Relaxed surfaces of KNbSi2O7 (P4bm)

Miller indices refer to the conventional cell with roughly a = 8.8 Å, c = 8.2 Å. A slab's termination, or an adsorbate's site, needn't be the most stable one. Unless it was free, the lattice is the bulk crystal's, which may come from another functional.

A (001) slab (8 K, 8 Nb, 56 O and 16 Si atoms), relaxed in r2SCAN with the first 38 atoms held:
88
Lattice="8.7798 0 0 0 8.7798 0 0 0 31.8" pbc="T T F"
Si 3.306 1.084 13.392
Si 7.696 3.306 13.392
Si 1.084 5.474 13.392
Si 5.474 7.696 13.392
O 4.39 0 13.981
O 1.861 0.674 13.956
O 8.105 1.861 13.956
O 3.715 2.529 13.956
O 6.251 3.715 13.956
O 0 4.39 13.981
O 2.529 5.064 13.956
O 5.064 6.251 13.956
O 0.674 6.919 13.956
O 6.919 8.105 13.956
Nb 0 0 14.069
Nb 4.39 4.39 14.069
O 0 0 15.851
K 5.959 1.569 15.9
K 1.569 2.821 15.9
O 4.39 4.39 15.851
K 7.211 5.959 15.9
K 2.821 7.211 15.9
O 4.39 0 17.727
O 0 4.39 17.727
O 1.856 0.669 17.755
O 8.111 1.856 17.755
O 3.721 2.534 17.755
O 6.246 3.721 17.755
O 2.534 5.059 17.755
O 5.059 6.246 17.755
O 0.669 6.924 17.755
O 6.924 8.111 17.755
Nb 0 0 18.099
Nb 4.39 4.39 18.099
Si 3.304 1.086 18.315
Si 7.694 3.304 18.315
Si 1.086 5.476 18.315
Si 5.476 7.694 18.315
K 5.865 1.5 8.101
K 7.305 5.89 8.101
O 6.269 3.73 9.503
O 6.9 8.12 9.503
O 1.801 0.676 9.633
O 8.05 1.798 9.581
O 3.787 2.514 9.562
O 0.035 4.358 9.598
O 2.589 5.066 9.633
O 5.119 6.188 9.581
O 0.603 6.904 9.562
O 4.355 8.748 9.598
Nb 4.37 4.379 10.054
Nb 0.02 8.769 10.054
Si 3.278 1.083 10.168
Si 7.706 3.279 10.161
Si 1.112 5.473 10.168
Si 5.464 7.669 10.161
O 3.331 1.074 11.763
O 7.698 3.32 11.756
O 4.41 4.359 11.772
O 1.059 5.464 11.763
O 5.472 7.71 11.756
O 8.76 8.748 11.772
O 0.008 0.005 19.834
O 4.382 4.395 19.834
O 3.353 1.049 19.901
O 7.712 3.331 19.909
O 1.037 5.438 19.901
O 5.457 7.72 19.909
Si 3.321 1.092 21.515
Si 7.67 3.297 21.532
Si 1.069 5.482 21.515
Si 5.5 7.687 21.532
O 4.407 0.005 22.065
O 1.886 0.659 22.078
O 8.163 1.872 22.079
O 3.667 2.555 22.059
O 6.218 3.698 22.068
O 8.762 4.395 22.065
O 2.504 5.049 22.078
O 5.007 6.262 22.079
O 0.723 6.945 22.059
O 6.952 8.088 22.068
Nb 4.409 4.383 22.338
Nb 8.761 8.773 22.338
K 1.518 2.821 23.773
K 2.872 7.211 23.773
O 0.175 0.047 24.067
O 4.215 4.437 24.067

A (100) slab (8 K, 8 Nb, 56 O and 16 Si atoms), relaxed in r2SCAN with the first 48 atoms held:
88
Lattice="8.12 0 0 0 8.7798 0 0 0 33.7983" pbc="T T F"
O 2.158 5.064 12.175
O 5.956 5.059 12.17
O 2.158 0.674 12.843
O 5.956 0.669 12.849
K 4.101 2.821 13.135
Si 1.593 5.474 13.62
Si 6.516 5.476 13.618
O 8.115 5.431 13.663
O 2.158 6.919 14.03
O 5.956 6.924 14.035
Nb 2.27 0 14.704
O 4.053 0 14.704
Nb 6.301 0 14.704
O 8.082 0 14.704
O 2.182 4.39 14.704
O 5.928 4.39 14.704
O 2.158 1.861 15.379
O 5.956 1.856 15.373
O 8.115 3.349 15.745
Si 1.593 3.306 15.788
Si 6.516 3.304 15.79
K 4.101 5.959 16.274
O 2.158 8.105 16.565
O 5.956 8.111 16.56
O 2.158 3.715 17.233
O 5.956 3.721 17.238
K 4.101 1.569 17.525
Si 1.593 7.696 18.01
Si 6.516 7.694 18.008
O 8.115 7.739 18.053
O 5.956 6.246 18.425
O 2.158 6.251 18.42
O 2.182 0 19.094
O 5.928 0 19.094
Nb 2.27 4.39 19.094
O 4.053 4.39 19.094
Nb 6.301 4.39 19.094
O 8.082 4.39 19.094
O 2.158 2.529 19.769
O 5.956 2.534 19.763
O 8.115 1.041 20.135
Si 1.593 1.084 20.178
Si 6.516 1.086 20.18
K 4.101 7.211 20.663
O 5.956 5.059 20.95
O 2.158 5.064 20.955
O 2.158 0.674 21.623
O 5.956 0.669 21.628
K 4.002 8.401 6.389
O 2.057 7.977 7.742
O 5.954 7.97 7.728
Si 1.529 7.535 9.122
Si 6.473 7.536 9.113
O 8.061 7.455 9.396
O 2.023 5.964 9.547
O 5.959 5.971 9.553
O 4.006 4.195 10.23
O 8.043 4.216 10.272
Nb 2.228 4.331 10.43
Nb 6.265 4.339 10.437
O 2.095 8.481 10.408
O 5.933 8.505 10.39
O 2.049 2.406 10.837
O 5.956 2.41 10.839
Si 1.563 0.923 11.337
Si 6.485 0.934 11.325
O 8.085 0.945 11.367
K 4.066 7.319 11.826
K 4.066 2.93 21.972
O 8.085 5.335 22.432
Si 1.563 5.313 22.462
Si 6.485 5.324 22.474
O 2.049 6.796 22.961
O 5.956 6.799 22.959
O 2.095 4.091 23.39
O 5.933 4.116 23.408
Nb 2.228 8.72 23.369
Nb 6.265 8.729 23.361
O 8.043 8.606 23.527
O 4.006 8.585 23.568
O 5.959 1.581 24.245
O 2.023 1.574 24.251
O 8.061 3.065 24.403
Si 1.529 3.145 24.676
Si 6.473 3.146 24.685
O 2.057 3.587 26.056
O 5.954 3.581 26.071
K 4.002 4.011 27.41

A (001) slab (8 K, 8 Nb, 56 O and 16 Si atoms), relaxed in r2SCAN with the first 40 atoms held:
88
Lattice="8.7798 0 0 0 8.7798 0 0 0 29.9729" pbc="T T F"
O 1.861 0.674 12.129
O 8.105 1.861 12.129
O 3.715 2.529 12.129
O 6.251 3.715 12.129
O 2.529 5.064 12.129
O 5.064 6.251 12.129
O 0.674 6.919 12.129
O 6.919 8.105 12.129
Nb 0 0 12.242
O 4.39 0 12.154
O 0 4.39 12.154
Nb 4.39 4.39 12.242
O 0 0 14.024
O 4.39 4.39 14.024
K 5.959 1.569 14.073
K 1.569 2.821 14.073
K 7.211 5.959 14.073
K 2.821 7.211 14.073
O 4.39 0 15.9
O 1.856 0.669 15.928
O 8.111 1.856 15.928
O 3.721 2.534 15.928
O 6.246 3.721 15.928
O 0 4.39 15.9
O 2.534 5.059 15.928
O 5.059 6.246 15.928
O 0.669 6.924 15.928
O 6.924 8.111 15.928
Nb 0 0 16.272
Nb 4.39 4.39 16.272
Si 3.304 1.086 16.488
Si 7.694 3.304 16.488
Si 1.086 5.476 16.488
Si 5.476 7.694 16.488
O 0 0 18.053
O 3.349 1.041 18.087
O 7.739 3.349 18.087
O 4.39 4.39 18.053
O 1.041 5.431 18.087
O 5.431 7.739 18.087
O 4.39 0 7.789
O 0 4.39 7.789
O 1.8 0.679 7.87
O 8.101 1.8 7.87
O 3.711 2.59 7.87
O 6.19 3.711 7.87
O 2.59 5.069 7.87
O 5.069 6.19 7.87
O 0.679 6.98 7.87
O 6.98 8.101 7.87
Nb 0 0 8.299
Si 3.3 1.09 8.31
Si 7.69 3.3 8.31
Nb 4.39 4.39 8.299
Si 1.09 5.48 8.31
Si 5.48 7.69 8.31
O 3.341 1.049 9.944
O 7.731 3.341 9.944
O 1.049 5.439 9.944
O 5.439 7.731 9.944
O 0 0 10.081
O 4.39 4.39 10.081
Si 3.306 1.084 11.525
Si 7.696 3.306 11.525
Si 1.084 5.474 11.525
Si 5.474 7.696 11.525
Si 3.311 1.079 19.661
Si 7.701 3.311 19.661
Si 1.079 5.469 19.661
Si 5.469 7.701 19.661
Nb 0 0 20.329
O 4.39 0 20.289
O 1.892 0.657 20.282
O 8.123 1.892 20.282
O 3.733 2.498 20.282
O 6.282 3.733 20.282
O 0 4.39 20.289
Nb 4.39 4.39 20.329
O 2.498 5.047 20.282
O 5.047 6.282 20.282
O 0.657 6.888 20.282
O 6.888 8.123 20.282
K 5.979 1.589 21.871
K 1.589 2.801 21.871
K 7.191 5.979 21.871
K 2.801 7.191 21.871
O 0 0 22.108
O 4.39 4.39 22.108

A (112) slab (16 K, 16 Nb, 112 O and 32 Si atoms), relaxed in r2SCAN with the first 72 atoms held:
176
Lattice="12.4165 0 0 0 14.8359 0 0 0 29.087" pbc="T T F"
O 7.84 1.844 11.984
O 10.785 1.844 11.984
K 7.093 9.287 12.022
K 11.532 9.287 12.022
Nb 0 5.687 12.189
Nb 6.208 5.687 12.189
Nb 0 13.089 12.164
Nb 6.208 13.089 12.164
O 7.993 12.198 12.335
O 10.632 12.198 12.335
Si 3.104 4.002 12.482
O 1.793 4.923 12.554
O 4.415 4.923 12.554
O 3.104 0.611 12.79
O 0.839 11.406 12.853
O 5.369 11.406 12.853
O 7.047 4.125 13.076
O 11.578 4.125 13.076
K 3.104 7.429 13.237
Si 9.312 11.894 13.203
Si 7.779 2.718 13.321
Si 10.846 2.718 13.321
O 3.104 10.287 13.552
O 9.312 10.287 13.552
O 0 6.662 13.681
O 6.208 6.662 13.681
O 0 14.063 13.655
O 6.208 14.063 13.655
O 3.104 3.041 13.814
O 9.312 3.041 13.814
Si 1.568 10.609 14.043
Si 4.64 10.609 14.043
Si 3.104 1.435 14.161
K 9.312 5.948 14.206
O 0.839 9.198 14.297
O 5.369 9.198 14.297
O 7.047 1.93 14.511
O 11.578 1.93 14.511
O 9.312 12.716 14.576
O 7.993 8.407 14.814
O 10.632 8.407 14.814
Si 9.312 9.323 14.884
O 1.793 1.131 15.033
O 4.415 1.131 15.033
K 0.885 4.091 15.42
K 5.323 4.091 15.42
O 1.632 11.484 15.382
O 4.577 11.484 15.382
Nb 0 0.491 15.587
Nb 6.208 0.491 15.587
Nb 0 7.893 15.562
Nb 6.208 7.893 15.562
O 1.785 7.002 15.733
O 4.423 7.002 15.733
Si 9.312 13.642 15.88
O 8.001 14.563 15.952
O 10.624 14.563 15.952
O 9.312 10.251 16.188
O 7.048 6.21 16.251
O 11.577 6.21 16.251
O 0.839 13.765 16.474
O 5.369 13.765 16.474
K 9.312 2.234 16.635
Si 3.104 6.698 16.601
Si 1.571 12.358 16.719
Si 4.638 12.358 16.719
O 3.104 5.091 16.949
O 9.312 5.091 16.949
O 0 1.466 17.078
O 6.208 1.466 17.078
O 0 8.868 17.053
O 6.208 8.868 17.053
O 0.56 10.6 7.088
O 5.818 10.648 7.08
O 9.398 6.337 7.641
O 8.076 8.684 7.683
O 10.704 8.72 7.896
O 10.739 4.032 8.007
O 7.946 4.059 8
Si 9.366 7.875 8.216
Si 9.35 4.845 8.326
Nb 0.048 9.471 8.302
Nb 6.404 9.514 8.254
O 1.254 7.952 8.434
O 0.936 5.269 8.529
O 5.384 5.344 8.514
O 5.106 8.061 8.536
K 0.883 14.705 8.717
K 5.343 14.716 8.703
O 1.747 2.587 8.882
O 4.491 2.637 8.888
Nb 12.399 3.631 8.984
Nb 6.271 3.665 8.969
Si 1.551 6.597 9.272
Si 4.76 6.661 9.276
O 11.629 1.745 9.44
O 7.02 1.764 9.428
O 3.159 6.441 9.433
Si 3.121 2.35 9.717
O 6.708 10.514 9.743
O 9.334 5.081 9.932
O 9.258 7.753 9.857
O 0.1 10.415 9.862
K 9.103 12.506 9.885
O 3.131 0.708 10.114
O 9.316 0.592 10.188
Si 7.781 0.987 10.62
Si 10.851 0.977 10.626
O 6.505 4.203 10.591
O 12.148 4.192 10.598
Si 9.312 6.429 10.822
O 0.877 6.757 10.757
O 5.387 6.785 10.783
K 2.793 11.016 10.807
O 11.59 14.347 10.845
O 7.043 14.351 10.832
O 3.103 3.116 11.129
O 1.787 13.599 11.314
O 4.43 13.592 11.321
Si 3.113 14.552 11.449
O 8.006 6.453 11.745
O 10.652 6.495 11.703
O 3.112 12.742 17.139
O 9.244 12.683 17.181
Si 7.774 5.369 17.405
K 3.043 0.742 17.494
Si 10.816 5.52 17.52
O 7.082 3.921 17.558
Si 9.303 11.088 17.571
O 11.596 4.127 17.822
O 0.902 11.521 17.915
O 5.463 11.655 17.871
O 3.167 7.515 17.988
O 4.435 3.107 18.085
Si 3.276 4.185 18.328
O 10.649 10.901 18.399
O 8.018 10.743 18.454
O 1.871 3.482 18.575
O 7.66 6.154 18.779
O 10.571 6.446 18.776
Nb 6.258 2.709 18.898
Nb 0.015 2.818 19.045
Nb 6.149 10.234 19.041
Nb 12.315 10.049 19.111
O 8.041 1.808 19.204
O 10.66 1.779 19.159
Si 3.107 8.553 19.244
O 4.226 9.682 19.168
K 7.027 13.491 19.188
K 11.65 13.42 19.269
O 3.875 5.168 19.541
O 1.653 9.123 19.495
O 0.953 1.016 19.587
Si 9.357 1.061 19.663
O 6.826 8.536 19.725
O 5.419 1.012 19.768
O 11.151 8.685 19.856
Si 7.487 7.129 20.028
O 9.325 14.466 20.224
O 6.157 3.686 20.299
Si 4.618 6.339 20.282
Si 10.627 7.158 20.284
O 3.67 7.571 20.516
O 6.341 11.128 20.518
O 12.383 11.106 20.497
O 12.329 3.435 20.614
Si 4.444 0.196 20.667
O 8.934 7.349 20.683
Si 1.628 0.361 20.838
O 6.112 6.381 20.781
K 2.639 11.612 20.919
O 4.521 13.525 20.884
K 9.175 10.196 20.953
O 3.106 1.018 21.075
O 11.403 6.462 21.404
O 1.182 13.904 21.508

A (101) slab (8 K, 8 Nb, 56 O and 16 Si atoms), relaxed in r2SCAN with the first 56 atoms held:
88
Lattice="8.7798 0 0 0 11.9591 0 0 0 31.1124" pbc="T T F"
O 1.856 10.048 12.027
O 2.529 4.251 12.215
K 2.821 7.146 12.185
Si 3.304 10.735 12.155
O 4.39 9.539 12.461
O 0 3.772 12.691
Nb 0 9.791 12.734
Nb 4.39 3.832 12.756
O 6.924 9.066 12.935
Si 7.696 2.576 12.995
K 7.211 6.227 13.035
O 6.251 3.26 13.131
O 3.349 11.788 13.36
Si 5.476 9.14 13.63
O 0.669 8.195 13.741
O 3.715 2.389 13.937
O 0 11.001 14.042
O 4.39 5.042 14.065
O 5.059 7.697 14.202
O 8.105 1.899 14.39
Si 3.306 0.945 14.504
O 5.431 10.259 14.773
O 2.534 6.826 15.008
Si 1.086 7.512 15.136
O 1.861 1.028 15.196
K 1.569 3.923 15.166
O 0 6.316 15.442
O 4.39 0.549 15.672
Nb 0 0.609 15.736
Nb 4.39 6.568 15.715
O 6.246 5.844 15.916
K 5.959 3.004 16.015
Si 5.474 11.313 15.976
O 6.919 0.037 16.112
O 1.041 8.565 16.34
Si 7.694 5.918 16.611
O 3.721 4.972 16.722
O 0.674 11.125 16.918
O 0 1.819 17.045
O 4.39 7.778 17.023
O 8.111 4.474 17.183
O 5.064 10.635 17.371
Si 1.084 9.682 17.484
O 7.739 7.036 17.754
O 1.856 3.603 17.989
K 2.821 0.7 18.147
Si 3.304 4.289 18.117
O 2.529 9.764 18.177
O 4.39 3.093 18.422
Nb 0 3.346 18.696
O 0 9.285 18.653
Nb 4.39 9.345 18.717
O 6.924 2.621 18.897
Si 7.696 8.09 18.957
K 7.211 11.741 18.996
O 6.251 8.774 19.093
O 0.887 2.576 7.676
Si 1.215 2.115 9.095
O 2.912 1.56 9.171
O 0.334 0.835 9.729
O 6.349 0.568 9.803
Nb 4.483 1.148 10.035
O 1.123 3.222 10.327
Si 7.822 0.43 10.595
O 3.831 11.573 10.878
O 4.639 2.61 11.092
O 0.668 5.852 11.284
O 8.081 10.909 11.273
Si 1.025 4.34 11.478
O 7.647 1.468 11.844
O 3.25 5.322 19.306
Si 5.409 2.511 19.616
O 5.084 1.003 19.813
O 3.675 7.817 19.907
O 4.269 10.346 20.131
O 0.241 4.207 20.192
O 8.18 7.477 20.354
Si 3.375 6.357 20.521
O 5.376 3.577 20.808
K 1.818 9.226 21.074
O 1.924 6.372 21.278
O 4.595 5.961 21.499
Nb 8.756 6.166 21.647
O 7.09 5.313 21.787
Si 5.539 4.653 22.038
K 5.906 8.147 22.04
O 8.679 7.222 23.008
O 5.281 4.218 23.48
